Relaxed structures from a DFT study of Cr on Ga's site in GaN (P63mc)

They can include metastable forms and reference structures, such as a clean host or a free molecule. Learned potentials proposed many of the starting structures, and made any amorphous part.

A periodic cell (CrGa149N150, charge +1, net moment 2 μB), relaxed in r2SCAN:
300
Lattice="15.919 0 0 -7.9595 13.7863 0 0 0 15.5531" pbc="T T T"
Ga 6.368 1.84 0
Ga 9.548 1.84 0
Ga 3.199 1.855 0.012
Ga 12.717 1.855 0.012
Ga -1.616 4.602 0.012
Ga 1.613 4.602 0.012
Ga 4.783 4.601 0.001
Ga 7.958 4.596 0
Ga 11.133 4.601 0.001
Ga -3.187 7.354 0
Ga -0.001 7.355 0.004
Ga 3.184 7.354 0
Ga 6.367 7.353 0
Ga 9.549 7.353 0
Ga -4.777 10.108 0
Ga -1.592 10.111 0.001
Ga 1.59 10.111 0.001
Ga 4.775 10.108 0
Ga 7.958 10.1 0.001
Ga -6.375 12.845 0.012
Ga 6.372 12.845 0.012
Ga -3.183 12.866 0.004
Ga -0.001 12.866 0.001
Ga 3.18 12.866 0.004
N -0.001 1.838 1.869
N 3.184 1.84 1.954
N 6.366 1.839 1.952
N 9.551 1.839 1.952
N 12.732 1.84 1.954
N -1.596 4.596 1.954
N 1.593 4.596 1.954
N 4.774 4.596 1.953
N 7.958 4.596 1.952
N 11.142 4.596 1.953
N -3.185 7.352 1.952
N -0.001 7.352 1.954
N 3.182 7.352 1.952
N 6.366 7.353 1.952
N 9.55 7.353 1.952
N -4.778 10.11 1.952
N -1.593 10.11 1.953
N 1.591 10.11 1.953
N 4.775 10.11 1.952
N 7.958 10.11 1.953
N -6.37 12.865 1.954
N -3.186 12.868 1.954
N -0.001 12.867 1.953
N 3.183 12.868 1.954
N 6.367 12.865 1.954
Ga 1.607 0.91 2.587
Ga 4.781 0.916 2.597
Ga 7.958 0.918 2.593
Ga 11.135 0.917 2.597
Ga 14.309 0.91 2.587
Ga -0.001 3.695 2.587
Ga 3.189 3.68 2.6
Ga 6.368 3.677 2.594
Ga 9.548 3.677 2.594
Ga 12.727 3.68 2.6
Ga -1.594 6.441 2.597
Ga 1.592 6.441 2.597
Ga 4.776 6.435 2.594
Ga 7.958 6.434 2.593
Ga 11.141 6.435 2.594
Ga -3.184 9.191 2.593
Ga -0.001 9.193 2.594
Ga 3.182 9.191 2.593
Ga 6.366 9.189 2.594
Ga 9.551 9.189 2.594
Ga -4.771 11.944 2.597
Ga -1.591 11.947 2.594
Ga 1.589 11.947 2.594
Ga 4.768 11.944 2.597
Ga 7.958 11.941 2.6
N 1.585 0.923 4.531
N 4.773 0.919 4.546
N 7.958 0.919 4.545
N 11.143 0.919 4.546
N 14.332 0.923 4.531
N -0.001 3.67 4.531
N 3.183 3.677 4.547
N 6.366 3.676 4.546
N 9.55 3.676 4.546
N 12.734 3.677 4.547
N -1.593 6.433 4.546
N 1.59 6.433 4.546
N 4.774 6.434 4.546
N 7.958 6.434 4.545
N 11.142 6.434 4.546
N -3.185 9.191 4.545
N -0.001 9.191 4.546
N 3.183 9.191 4.545
N 6.366 9.191 4.546
N 9.55 9.191 4.546
N -4.778 11.949 4.546
N -1.594 11.948 4.546
N 1.591 11.948 4.546
N 4.775 11.949 4.546
N 7.958 11.948 4.547
Ga -0.001 1.838 5.187
Ga 3.184 1.839 5.184
Ga 6.367 1.839 5.186
Ga 9.549 1.839 5.186
Ga 12.733 1.839 5.184
Ga -1.594 4.596 5.184
Ga 1.592 4.596 5.184
Ga 4.777 4.597 5.187
Ga 7.958 4.596 5.185
Ga 11.139 4.597 5.187
Ga -3.186 7.353 5.186
Ga -0.001 7.354 5.187
Ga 3.183 7.353 5.186
Ga 6.367 7.353 5.185
Ga 9.55 7.353 5.185
Ga -4.777 10.109 5.186
Ga -1.593 10.11 5.186
Ga 1.591 10.11 5.186
Ga 4.774 10.109 5.186
Ga 7.958 10.107 5.187
Ga -6.369 12.866 5.184
Ga -3.184 12.867 5.187
Ga -0.001 12.867 5.186
Ga 3.181 12.867 5.187
Ga 6.366 12.866 5.184
N -0.001 1.838 7.137
N 3.181 1.838 7.136
N 6.366 1.838 7.139
N 9.551 1.838 7.139
N 12.736 1.838 7.136
N -1.592 4.594 7.136
N 1.589 4.594 7.136
N 4.774 4.595 7.139
N 7.958 4.595 7.138
N 11.143 4.595 7.139
N -3.185 7.353 7.138
N -0.001 7.352 7.139
N 3.182 7.353 7.138
N 6.366 7.353 7.138
N 9.55 7.353 7.138
N -4.777 10.111 7.139
N -1.593 10.11 7.138
N 1.591 10.11 7.138
N 4.774 10.111 7.139
N 7.958 10.111 7.139
N -6.369 12.869 7.136
N -3.186 12.868 7.139
N -0.001 12.868 7.138
N 3.183 12.868 7.139
N 6.367 12.869 7.136
Ga 1.592 0.918 7.776
Ga 4.775 0.919 7.776
Ga 7.958 0.919 7.777
Ga 11.141 0.919 7.776
Ga 14.324 0.918 7.776
Ga -0.001 3.678 7.776
Ga 3.183 3.677 7.776
Ga 6.367 3.676 7.777
Ga 9.549 3.677 7.777
Ga 12.734 3.677 7.775
Ga -1.593 6.435 7.776
Ga 1.591 6.435 7.776
Ga 4.775 6.434 7.777
Ga 7.958 6.434 7.776
Ga 11.142 6.434 7.777
Ga -3.185 9.191 7.777
Ga -0.001 9.192 7.776
Ga 3.182 9.191 7.777
Ga 6.366 9.19 7.777
Ga 9.55 9.19 7.777
Ga -4.777 11.948 7.776
Ga -1.593 11.948 7.776
Ga 1.59 11.948 7.776
Ga 4.774 11.948 7.776
Ga 7.958 11.948 7.776
N 1.591 0.919 9.732
N 4.773 0.92 9.731
N 7.958 0.919 9.731
N 11.143 0.92 9.731
N 14.325 0.919 9.732
N -0.001 3.677 9.732
N 3.181 3.676 9.732
N 6.366 3.676 9.73
N 9.55 3.676 9.73
N 12.735 3.676 9.732
N -1.593 6.433 9.731
N 1.591 6.433 9.731
N 4.774 6.434 9.73
N 7.958 6.434 9.73
N 11.142 6.434 9.73
N -3.185 9.191 9.731
N -0.001 9.191 9.73
N 3.182 9.191 9.731
N 6.366 9.191 9.73
N 9.55 9.191 9.73
N -4.778 11.949 9.731
N -1.593 11.948 9.73
N 1.591 11.948 9.73
N 4.775 11.949 9.731
N 7.958 11.95 9.732
Ga -0.001 1.838 10.354
Ga 3.184 1.839 10.366
Ga 6.367 1.839 10.367
Ga 9.549 1.839 10.367
Ga 12.732 1.839 10.366
Ga -1.595 4.597 10.366
Ga 1.592 4.597 10.366
Ga 4.776 4.597 10.366
Ga 7.958 4.596 10.367
Ga 11.14 4.597 10.366
Ga -3.186 7.354 10.367
Ga -0.001 7.354 10.367
Ga 3.183 7.353 10.367
Ga 6.367 7.353 10.367
Ga 9.549 7.353 10.367
Ga -4.777 10.109 10.367
Ga -1.593 10.11 10.368
Ga 1.59 10.11 10.367
Ga 4.774 10.109 10.367
Ga 7.958 10.108 10.366
Ga -6.368 12.866 10.366
Ga -3.184 12.867 10.367
Ga -0.001 12.867 10.367
Ga 3.181 12.867 10.367
Ga 6.366 12.866 10.366
N -0.001 1.838 12.318
N 3.179 1.838 12.329
N 6.365 1.838 12.323
N 9.551 1.838 12.323
N 12.737 1.838 12.329
N -1.591 4.593 12.329
N 1.588 4.593 12.329
N 4.774 4.595 12.322
N 7.958 4.596 12.322
N 11.142 4.595 12.322
N -3.184 7.352 12.323
N -0.001 7.352 12.322
N 3.182 7.352 12.323
N 6.366 7.353 12.322
N 9.55 7.353 12.322
N -4.777 10.111 12.323
N -1.593 10.11 12.322
N 1.59 10.11 12.322
N 4.775 10.111 12.323
N 7.958 10.111 12.322
N -6.37 12.871 12.329
N -3.186 12.868 12.322
N -0.001 12.867 12.322
N 3.183 12.868 12.322
N 6.367 12.871 12.329
Ga 1.589 0.92 12.937
Ga 14.327 0.92 12.937
Ga -0.001 3.675 12.937
Ga 4.777 0.917 12.958
Ga 7.958 0.918 12.958
Ga 11.139 0.917 12.958
Ga 3.187 3.679 12.958
Ga 6.368 3.677 12.959
Ga 9.549 3.677 12.959
Ga 12.729 3.679 12.958
Ga -1.593 6.437 12.958
Ga 1.59 6.437 12.958
Ga 4.775 6.435 12.959
Ga 7.958 6.434 12.96
Ga 11.141 6.435 12.959
Ga -3.184 9.192 12.958
Ga -0.001 9.193 12.959
Ga 3.182 9.192 12.958
Ga 6.366 9.19 12.959
Ga 9.551 9.19 12.959
Ga -4.774 11.947 12.958
Ga -1.592 11.948 12.959
Ga 1.589 11.948 12.959
Ga 4.771 11.947 12.958
Ga 7.958 11.943 12.958
N 1.54 0.948 14.936
N 4.763 0.919 14.914
N 7.958 0.918 14.913
N 11.153 0.919 14.914
N 14.376 0.948 14.936
N -0.001 3.618 14.936
N 3.184 3.677 14.914
N 6.366 3.675 14.913
N 9.55 3.675 14.913
N 12.732 3.677 14.914
N -1.588 6.424 14.914
N 1.585 6.424 14.914
N 4.773 6.434 14.913
N 7.958 6.434 14.914
N 11.143 6.434 14.913
N -3.184 9.191 14.913
N -0.001 9.189 14.914
N 3.182 9.192 14.913
N 6.365 9.192 14.913
N 9.551 9.192 14.913
N -1.595 11.949 14.914
N 1.592 11.949 14.914
N 7.958 11.947 14.914
N -4.783 11.958 14.914
N 4.78 11.958 14.914
Cr -0.001 1.838 15.531

A periodic cell (CrGa149N150, net moment 3 μB), relaxed in r2SCAN:
300
Lattice="15.919 0 0 -7.9595 13.7863 0 0 0 15.5531" pbc="T T T"
Ga 0 1.839 0.001
Ga 3.184 1.839 0
Ga 6.368 1.839 0
Ga 9.55 1.837 0
Ga 12.734 1.837 0.001
Ga -1.591 4.595 0.001
Ga 1.593 4.596 0
Ga 4.777 4.597 -0.001
Ga 0 7.352 0.001
Ga 3.185 7.353 0
Ga -1.594 10.109 0
Ga 1.59 10.109 0
Ga 4.774 10.11 0
Ga -6.368 12.869 0.001
Ga -3.185 12.868 0.001
Ga -0.002 12.866 0
Ga 3.182 12.867 0.001
Ga 6.366 12.868 0.001
N 0 1.839 1.954
N 3.184 1.839 1.954
N 6.367 1.839 1.953
N 9.55 1.838 1.953
N 12.734 1.837 1.954
N -1.592 4.595 1.954
N 1.592 4.596 1.954
N 4.776 4.596 1.953
N 7.96 4.598 1.951
N 11.143 4.596 1.952
N -3.186 7.352 1.952
N -0.001 7.352 1.954
N 3.184 7.353 1.953
N 6.37 7.352 1.951
N 9.552 7.353 1.951
N -4.778 10.11 1.952
N -1.594 10.109 1.954
N 1.59 10.109 1.954
N 4.774 10.11 1.953
N 7.96 10.11 1.952
N -6.368 12.868 1.954
N -3.185 12.868 1.954
N -0.002 12.867 1.954
N 3.182 12.867 1.954
N 6.366 12.867 1.954
Ga 1.592 0.92 2.593
Ga 4.775 0.92 2.592
Ga 7.958 0.919 2.592
Ga 11.142 0.918 2.592
Ga 14.327 0.919 2.592
Ga 0 3.677 2.593
Ga 3.184 3.677 2.592
Ga 6.368 3.678 2.591
Ga 9.551 3.676 2.59
Ga 12.735 3.676 2.591
Ga -1.593 6.433 2.592
Ga 1.592 6.434 2.592
Ga 4.777 6.434 2.591
Ga 7.961 6.435 2.594
Ga 11.142 6.434 2.593
Ga -3.186 9.19 2.592
Ga -0.002 9.19 2.593
Ga 3.182 9.191 2.592
Ga 6.367 9.191 2.59
Ga 9.55 9.19 2.593
Ga -4.777 11.948 2.592
Ga -1.594 11.947 2.593
Ga 1.59 11.948 2.592
Ga 4.774 11.948 2.592
Ga 7.959 11.949 2.591
N 1.592 0.92 4.546
N 4.775 0.92 4.546
N 7.958 0.918 4.545
N 11.142 0.918 4.545
N 14.327 0.919 4.545
N 0 3.677 4.546
N 3.185 3.677 4.546
N 6.369 3.678 4.545
N 9.55 3.675 4.543
N 12.735 3.675 4.544
N -1.593 6.433 4.546
N 1.592 6.434 4.546
N 4.777 6.435 4.545
N 11.141 6.433 4.549
N -3.187 9.19 4.546
N -0.003 9.19 4.546
N 3.182 9.191 4.545
N 6.366 9.191 4.543
N 9.55 9.19 4.549
N -4.777 11.948 4.546
N -1.594 11.947 4.546
N 1.59 11.947 4.546
N 4.774 11.948 4.545
N 7.958 11.95 4.544
N 7.962 6.436 4.55
Ga -0.001 1.838 5.184
Ga 3.184 1.839 5.185
Ga 6.367 1.839 5.184
Ga 9.55 1.837 5.183
Ga 12.734 1.837 5.183
Ga -1.592 4.594 5.184
Ga 1.592 4.596 5.185
Ga 4.777 4.596 5.184
Ga 7.961 4.595 5.184
Ga 11.143 4.592 5.181
Ga -3.184 7.352 5.185
Ga 0 7.352 5.184
Ga 3.184 7.353 5.184
Ga 6.368 7.354 5.184
Ga 9.554 7.354 5.194
Ga -4.777 10.111 5.185
Ga -1.595 10.109 5.185
Ga 1.589 10.109 5.184
Ga 4.773 10.11 5.183
Ga 7.956 10.112 5.181
Ga -6.369 12.868 5.184
Ga -3.185 12.868 5.184
Ga -0.002 12.866 5.184
Ga 3.182 12.866 5.184
Ga 6.365 12.868 5.183
N -0.001 1.838 7.138
N 3.184 1.84 7.138
N 6.368 1.839 7.137
N 9.55 1.835 7.136
N 12.734 1.834 7.135
N -1.592 4.593 7.138
N 1.593 4.596 7.138
N 4.778 4.597 7.138
N 7.962 4.596 7.139
N 11.144 4.585 7.133
N -3.183 7.35 7.14
N 0 7.352 7.137
N 3.185 7.353 7.137
N 6.369 7.355 7.139
N -4.778 10.113 7.14
N -1.597 10.107 7.139
N 1.588 10.109 7.138
N 4.771 10.111 7.136
N 7.951 10.117 7.133
N -6.37 12.869 7.138
N -3.185 12.869 7.137
N -0.004 12.865 7.138
N 3.18 12.865 7.137
N 6.363 12.869 7.135
N 9.558 7.357 7.16
Ga 1.592 0.921 7.777
Ga 4.776 0.921 7.776
Ga 7.958 0.917 7.776
Ga 11.142 0.917 7.776
Ga 14.326 0.919 7.776
Ga 0.001 3.676 7.777
Ga 3.186 3.678 7.777
Ga 6.369 3.677 7.778
Ga 9.552 3.671 7.777
Ga 12.738 3.669 7.778
Ga -1.589 6.431 7.777
Ga 1.593 6.434 7.776
Ga 4.777 6.435 7.778
Ga 7.957 6.433 7.775
Ga 11.156 6.415 7.779
Ga -3.189 9.188 7.779
Ga -0.004 9.189 7.777
Ga 3.181 9.191 7.776
Ga 6.363 9.195 7.777
Ga 9.541 9.212 7.779
Ga -1.595 11.947 7.777
Ga 1.589 11.947 7.776
Ga 4.773 11.949 7.776
Ga -4.777 11.953 7.777
Ga 7.954 11.955 7.778
N 1.594 0.924 9.73
N 4.777 0.923 9.73
N 7.956 0.915 9.73
N 11.142 0.914 9.73
N 14.328 0.92 9.729
N 0.005 3.676 9.73
N 3.189 3.68 9.73
N 6.373 3.679 9.731
N 9.555 3.665 9.729
N 12.75 3.652 9.729
N -1.583 6.429 9.73
N 1.595 6.434 9.73
N 4.78 6.438 9.731
N 7.964 6.436 9.734
N 11.183 6.366 9.733
N -3.197 9.184 9.733
N -0.006 9.189 9.73
N 3.178 9.191 9.73
N 6.359 9.2 9.729
N 9.512 9.261 9.733
N -1.597 11.944 9.73
N 1.587 11.946 9.73
N 4.77 11.95 9.73
N -4.775 11.959 9.73
N 7.946 11.974 9.729
Cr 9.584 7.372 10.313
Ga 0 1.839 10.369
Ga 3.186 1.842 10.369
Ga 6.369 1.84 10.369
Ga 9.549 1.83 10.369
Ga 12.738 1.826 10.371
Ga -1.59 4.589 10.369
Ga 1.595 4.596 10.369
Ga 4.781 4.599 10.369
Ga 7.971 4.596 10.369
Ga 11.157 4.559 10.375
Ga -3.175 7.34 10.373
Ga 0.004 7.351 10.37
Ga 3.186 7.354 10.369
Ga 6.374 7.363 10.369
Ga -4.783 10.126 10.373
Ga -1.6 10.106 10.369
Ga 1.586 10.108 10.369
Ga 4.767 10.113 10.369
Ga 7.934 10.141 10.375
Ga -6.372 12.873 10.368
Ga -3.183 12.872 10.37
Ga -0.005 12.863 10.369
Ga 3.178 12.864 10.369
Ga 6.358 12.876 10.371
N 0 1.838 12.323
N 3.185 1.84 12.322
N 6.368 1.84 12.323
N 9.55 1.835 12.323
N 12.735 1.834 12.325
N -1.591 4.593 12.323
N 1.594 4.596 12.322
N 4.778 4.597 12.322
N 7.963 4.595 12.321
N 11.147 4.584 12.326
N -3.18 7.35 12.323
N 0.001 7.352 12.323
N 3.185 7.353 12.323
N 6.369 7.357 12.321
N 9.561 7.359 12.283
N -4.776 10.115 12.323
N -1.595 10.108 12.322
N 1.589 10.109 12.322
N 4.772 10.111 12.323
N 7.951 10.12 12.326
N -6.369 12.87 12.323
N -3.184 12.87 12.323
N -0.003 12.866 12.322
N 3.18 12.866 12.323
N 6.363 12.87 12.325
Ga 7.968 6.439 12.942
Ga 11.143 6.427 12.947
Ga 9.545 9.194 12.947
Ga 1.592 0.922 12.961
Ga 4.776 0.921 12.962
Ga 7.958 0.917 12.962
Ga 11.142 0.917 12.962
Ga 14.327 0.92 12.964
Ga 0.002 3.676 12.961
Ga 3.186 3.678 12.961
Ga 6.37 3.679 12.96
Ga 9.552 3.673 12.962
Ga 12.739 3.671 12.965
Ga -1.59 6.431 12.962
Ga 1.594 6.434 12.962
Ga 4.779 6.435 12.96
Ga -3.187 9.189 12.96
Ga -0.003 9.19 12.961
Ga 3.181 9.191 12.961
Ga 6.365 9.194 12.962
Ga -1.595 11.947 12.961
Ga 1.589 11.947 12.962
Ga 4.773 11.949 12.962
Ga -4.777 11.952 12.962
Ga 7.957 11.955 12.965
N 1.592 0.921 14.915
N 4.776 0.92 14.915
N 7.958 0.918 14.915
N 11.142 0.918 14.916
N 14.327 0.92 14.917
N 0.001 3.677 14.915
N 3.185 3.677 14.914
N 6.369 3.678 14.914
N 9.551 3.675 14.915
N 12.737 3.675 14.917
N -1.592 6.433 14.915
N 1.592 6.434 14.915
N 4.777 6.435 14.914
N 7.963 6.436 14.902
N 11.142 6.433 14.905
N -3.186 9.19 14.914
N -0.002 9.19 14.915
N 3.182 9.191 14.915
N 6.366 9.192 14.915
N 9.55 9.19 14.905
N -4.777 11.949 14.915
N -1.594 11.947 14.915
N 1.59 11.947 14.915
N 4.774 11.948 14.916
N 7.959 11.95 14.917
Ga 7.961 4.599 15.549
Ga 6.371 7.353 15.549
Ga 9.552 7.354 15.548
Ga 11.143 4.596 15.551
Ga -3.186 7.351 15.55
Ga -4.778 10.11 15.55
Ga 7.96 10.11 15.55

A periodic cell (CrGa149N150, charge +1, net moment 2 μB), relaxed in HSEsol:
300
Lattice="15.8109 0 0 -7.9054 13.6926 0 0 0 15.4283" pbc="T T T"
Ga 3.176 1.842 0.011
Ga 6.324 1.827 -0.001
Ga 9.484 1.827 -0.001
Ga 12.632 1.842 0.011
Ga -1.604 4.569 0.011
Ga 1.602 4.569 0.011
Ga 4.75 4.569 0
Ga 7.904 4.565 -0.001
Ga 11.058 4.569 0
Ga -3.165 7.304 -0.001
Ga -0.001 7.305 0.003
Ga 3.162 7.304 -0.001
Ga 6.323 7.303 -0.001
Ga 9.485 7.303 -0.001
Ga -4.745 10.04 -0.001
Ga -1.582 10.042 0
Ga 1.579 10.042 0
Ga 4.742 10.04 -0.001
Ga 7.904 10.032 0
Ga -6.332 12.758 0.011
Ga -3.161 12.779 0.002
Ga -0.001 12.779 0
Ga 3.159 12.779 0.002
Ga 6.33 12.758 0.011
N -0.001 1.826 1.849
N 3.162 1.828 1.939
N 6.322 1.826 1.937
N 9.486 1.826 1.937
N 12.646 1.828 1.939
N -1.585 4.565 1.939
N 1.582 4.565 1.939
N 4.742 4.564 1.938
N 7.904 4.564 1.937
N 11.066 4.564 1.938
N -3.163 7.302 1.937
N -0.001 7.302 1.939
N 3.161 7.302 1.937
N 6.323 7.303 1.937
N 9.485 7.303 1.937
N -4.745 10.042 1.937
N -1.583 10.041 1.938
N 1.58 10.041 1.938
N 4.742 10.042 1.937
N 7.904 10.041 1.938
N -6.327 12.778 1.939
N -3.164 12.78 1.939
N -0.001 12.78 1.938
N 3.162 12.78 1.939
N 6.324 12.778 1.939
Ga 1.595 0.904 2.564
Ga 4.749 0.91 2.575
Ga 7.904 0.912 2.571
Ga 11.059 0.91 2.575
Ga 14.213 0.904 2.564
Ga -0.001 3.67 2.564
Ga 3.167 3.655 2.579
Ga 6.325 3.652 2.572
Ga 9.483 3.652 2.572
Ga 12.641 3.655 2.579
Ga -1.584 6.397 2.575
Ga 1.581 6.397 2.575
Ga 4.743 6.391 2.572
Ga 7.904 6.39 2.571
Ga 11.065 6.392 2.572
Ga -3.163 9.129 2.571
Ga -0.001 9.131 2.572
Ga 3.16 9.129 2.571
Ga 6.322 9.127 2.572
Ga 9.486 9.127 2.572
Ga -4.739 11.863 2.575
Ga -1.581 11.866 2.572
Ga 1.578 11.866 2.572
Ga 4.736 11.863 2.575
Ga 7.904 11.86 2.579
N 1.573 0.917 4.495
N 4.74 0.913 4.51
N 7.904 0.913 4.509
N 11.068 0.913 4.51
N 14.235 0.917 4.495
N -0.001 3.644 4.495
N 3.161 3.651 4.511
N 6.323 3.651 4.51
N 9.486 3.651 4.51
N 12.647 3.651 4.511
N -1.582 6.389 4.51
N 1.579 6.389 4.51
N 4.741 6.39 4.51
N 7.904 6.39 4.509
N 11.067 6.39 4.51
N -3.164 9.128 4.509
N -0.001 9.128 4.51
N 3.161 9.128 4.509
N 6.323 9.129 4.51
N 9.485 9.129 4.51
N -4.745 11.868 4.51
N -1.583 11.867 4.51
N 1.58 11.867 4.51
N 4.743 11.868 4.51
N 7.904 11.867 4.511
Ga -0.001 1.826 5.146
Ga 3.161 1.826 5.142
Ga 6.324 1.826 5.144
Ga 9.484 1.826 5.144
Ga 12.647 1.827 5.142
Ga -1.583 4.565 5.142
Ga 1.581 4.565 5.142
Ga 4.744 4.566 5.145
Ga 7.904 4.565 5.143
Ga 11.064 4.566 5.145
Ga -3.164 7.303 5.144
Ga -0.001 7.304 5.145
Ga 3.162 7.303 5.144
Ga 6.323 7.303 5.143
Ga 9.485 7.303 5.143
Ga -4.745 10.04 5.144
Ga -1.582 10.041 5.143
Ga 1.58 10.041 5.143
Ga 4.742 10.04 5.144
Ga 7.904 10.039 5.145
Ga -6.326 12.779 5.142
Ga -3.162 12.779 5.144
Ga -0.001 12.78 5.143
Ga 3.16 12.779 5.144
Ga 6.323 12.779 5.142
N -0.001 1.826 7.082
N 3.159 1.825 7.08
N 6.322 1.826 7.082
N 9.486 1.826 7.082
N 12.649 1.825 7.08
N -1.581 4.563 7.08
N 1.578 4.563 7.08
N 4.741 4.564 7.083
N 7.904 4.564 7.081
N 11.067 4.564 7.083
N -3.163 7.303 7.082
N -0.001 7.302 7.083
N 3.16 7.303 7.082
N 6.323 7.303 7.081
N 9.485 7.303 7.081
N -4.745 10.042 7.082
N -1.583 10.041 7.082
N 1.58 10.041 7.082
N 4.742 10.042 7.082
N 7.904 10.042 7.083
N -6.326 12.782 7.08
N -3.164 12.78 7.083
N -0.001 12.78 7.082
N 3.161 12.78 7.083
N 6.323 12.782 7.08
Ga 1.581 0.912 7.714
Ga 4.742 0.913 7.713
Ga 7.904 0.913 7.713
Ga 11.066 0.913 7.713
Ga 14.227 0.912 7.714
Ga -0.001 3.653 7.714
Ga 3.161 3.652 7.713
Ga 6.324 3.652 7.713
Ga 9.484 3.652 7.713
Ga 12.647 3.652 7.713
Ga -1.583 6.391 7.713
Ga 1.58 6.391 7.713
Ga 4.742 6.391 7.713
Ga 7.904 6.39 7.713
Ga 11.066 6.391 7.713
Ga -3.163 9.129 7.713
Ga -0.001 9.129 7.713
Ga 3.16 9.129 7.713
Ga 6.323 9.128 7.713
Ga 9.485 9.128 7.713
Ga -4.744 11.867 7.713
Ga -1.582 11.867 7.713
Ga 1.579 11.867 7.713
Ga 4.741 11.867 7.713
Ga 7.904 11.867 7.713
N 1.58 0.913 9.655
N 4.741 0.914 9.655
N 7.904 0.913 9.653
N 11.067 0.914 9.655
N 14.228 0.913 9.655
N -0.001 3.652 9.655
N 3.16 3.651 9.656
N 6.323 3.651 9.653
N 9.485 3.651 9.653
N 12.649 3.651 9.656
N -1.582 6.389 9.655
N 1.58 6.389 9.655
N 4.742 6.39 9.653
N 7.904 6.39 9.652
N 11.066 6.39 9.653
N -3.164 9.129 9.653
N -0.001 9.128 9.653
N 3.161 9.129 9.653
N 6.323 9.129 9.653
N 9.485 9.129 9.653
N -4.746 11.868 9.655
N -1.583 11.867 9.653
N 1.58 11.867 9.653
N 4.743 11.868 9.655
N 7.904 11.869 9.656
Ga -0.001 1.826 10.27
Ga 3.163 1.826 10.283
Ga 6.324 1.826 10.283
Ga 9.484 1.826 10.283
Ga 12.645 1.826 10.283
Ga -1.584 4.566 10.283
Ga 1.581 4.566 10.283
Ga 4.744 4.566 10.282
Ga 7.904 4.565 10.283
Ga 11.064 4.566 10.282
Ga -3.164 7.304 10.283
Ga -0.001 7.304 10.283
Ga 3.162 7.304 10.283
Ga 6.324 7.303 10.283
Ga 9.485 7.303 10.283
Ga -4.744 10.04 10.283
Ga -1.582 10.042 10.283
Ga 1.579 10.042 10.283
Ga 4.742 10.04 10.283
Ga 7.904 10.039 10.282
Ga -6.325 12.778 10.283
Ga -3.162 12.779 10.283
Ga -0.001 12.78 10.283
Ga 3.16 12.779 10.283
Ga 6.322 12.778 10.283
N -0.001 1.826 12.22
N 3.157 1.825 12.232
N 6.322 1.826 12.225
N 9.487 1.826 12.225
N 12.651 1.825 12.232
N -1.58 4.562 12.232
N 1.577 4.562 12.232
N 4.741 4.564 12.224
N 7.904 4.564 12.223
N 11.067 4.564 12.224
N -3.163 7.302 12.225
N -0.001 7.302 12.224
N 3.16 7.302 12.225
N 6.323 7.303 12.223
N 9.485 7.303 12.223
N -4.745 10.043 12.225
N -1.582 10.041 12.224
N 1.58 10.041 12.224
N 4.742 10.043 12.225
N 7.904 10.042 12.224
N -6.327 12.784 12.232
N -3.164 12.78 12.224
N -0.001 12.78 12.224
N 3.161 12.78 12.224
N 6.324 12.784 12.232
Ga 1.578 0.914 12.833
Ga 14.23 0.914 12.833
Ga -0.001 3.649 12.833
Ga 4.745 0.911 12.853
Ga 7.904 0.912 12.853
Ga 11.063 0.911 12.853
Ga 3.166 3.655 12.853
Ga 6.325 3.652 12.854
Ga 9.484 3.652 12.854
Ga 12.642 3.655 12.853
Ga -1.582 6.394 12.853
Ga 1.579 6.394 12.853
Ga 4.743 6.391 12.854
Ga 7.904 6.39 12.855
Ga 11.065 6.391 12.854
Ga -3.163 9.129 12.853
Ga -0.001 9.13 12.854
Ga 3.16 9.129 12.853
Ga 6.322 9.127 12.854
Ga 9.486 9.127 12.854
Ga -4.741 11.866 12.853
Ga -1.581 11.866 12.854
Ga 1.578 11.866 12.854
Ga 4.738 11.866 12.853
Ga 7.904 11.861 12.853
N 1.524 0.945 14.819
N 4.73 0.913 14.795
N 7.904 0.912 14.794
N 11.079 0.913 14.795
N 14.284 0.945 14.819
N -0.001 3.587 14.819
N 3.162 3.652 14.795
N 6.323 3.65 14.794
N 9.486 3.65 14.794
N 12.646 3.652 14.795
N -1.576 6.379 14.795
N 1.574 6.379 14.795
N 4.74 6.39 14.794
N 7.904 6.39 14.795
N 11.068 6.39 14.794
N -3.163 9.129 14.794
N -0.001 9.127 14.795
N 3.16 9.129 14.794
N 6.322 9.13 14.794
N 9.486 9.13 14.794
N -4.751 11.878 14.795
N -1.584 11.868 14.795
N 1.582 11.868 14.795
N 4.748 11.878 14.795
N 7.904 11.866 14.795
Cr -0.001 1.826 15.406
